Relaxed structures: Fm-3m ScS(100) on Pm-3n W(100)

2 cells of ScS(100) on 1 of W(100), with [010] along [010]; the film is strained by −3.2% and −3.2% in the plane and +0.9% along its normal. The learned potential PET-MAD placed the film on the substrate, for up to three pairs of terminations. DFT then relaxed up to 6 Å on each side of the interface, with the rest of the substrate held and the rest of the film rigid, and the same atoms of each slab alone.

The strained slab of Fm-3m ScS(100) alone (10 S and 10 Sc atoms), relaxed in r2SCAN+rVV10:
20
Lattice="5.037 0 0 0 5.037 0 0 0 24" pbc="T T F"
S 5.036 0.002 6.55
S 2.518 2.52 6.55
Sc 2.518 0.002 6.949
Sc 5.036 2.52 6.949
Sc 0 0.002 9.264
Sc 2.519 2.521 9.264
S 2.519 0.002 9.447
S 0 2.52 9.447
S 0.001 0.006 12.005
Sc 2.519 0.006 12.005
Sc 0.001 2.524 12.005
S 2.519 2.524 12.005
S 5.036 2.518 14.555
S 2.517 5.036 14.555
Sc 2.518 2.518 14.678
Sc 0 5.036 14.678
Sc 2.516 0.001 17.023
Sc 5.034 2.52 17.023
S 5.034 0.001 17.4
S 2.516 2.519 17.4

The interface (10 S, 10 Sc and 20 W atoms), relaxed in r2SCAN+rVV10:
40
Lattice="5.037 0 0 0 5.037 0 0 0 38.4" pbc="T T F"
W 2.52 2.518 7.118
W 3.787 0.003 7.239
W 1.271 5.031 7.242
W 0 2.517 8.102
W 0.002 0 9.576
W 2.518 1.267 9.57
W 2.521 3.767 9.569
W 0.001 2.519 10.743
W 1.259 0 12.045
W 3.778 0 12.045
W 2.519 2.519 12.045
W 5.036 2.518 13.274
W 2.516 1.265 14.578
W 2.517 3.769 14.578
W 5.036 5.036 14.571
W 5.035 2.517 15.773
W 1.249 5.035 17.062
W 3.782 5.034 17.061
W 2.515 2.516 17.154
W 5.033 2.511 18.235
Sc 2.51 2.501 20.031
Sc 5.028 5.024 19.98
S 5.028 2.505 20.694
S 2.51 5.021 20.76
S 2.506 2.503 23.263
Sc 5.025 2.503 23.299
Sc 2.506 5.022 23.329
S 5.024 5.022 23.286
Sc 2.506 2.503 25.942
S 5.024 2.503 25.942
S 2.506 5.022 25.942
Sc 5.024 5.022 25.942
S 2.503 2.497 28.492
S 5.022 5.015 28.492
Sc 5.023 2.497 28.615
Sc 2.505 5.015 28.615
Sc 2.502 2.499 30.96
Sc 5.021 5.017 30.96
S 5.021 2.498 31.337
S 2.502 5.017 31.337
